Relaxed crystal structures

GeSiTe3 (C2/c), relaxed in r2SCAN+rVV10:
{"group": "C2/c", "cell": {"a": 8.207, "b": 12.494, "c": 13.751, "beta": 92.45}, "sites": [["Si", "8f", 0.1354, 0.6532, 0.2786], ["Ge", "8f", 0.1415, 0.3497, 0.2808], ["Te", "8f", 0.18, 0.8269, 0.3701], ["Te", "8f", 0.3061, 0.6691, 0.1301], ["Te", "8f", 0.195, 0.5067, 0.4001]]}

Cu2HgSiTe3S (Cm), relaxed in r2SCAN+rVV10:
{"group": "Cm", "cell": {"a": 8.426, "b": 8.472, "c": 7, "beta": 125.98}, "sites": [["Cu", "4b", 0, 0.2236, 0], ["Hg", "2a", 0.5037, 0, 0.4783], ["Si", "2a", 0.0104, 0, 0.4548], ["Te", "2a", 0.6363, 0, 0.1896], ["Te", "4b", 0.1302, 0.226, 0.7471], ["S", "2a", 0.1003, 0, 0.2231]]}
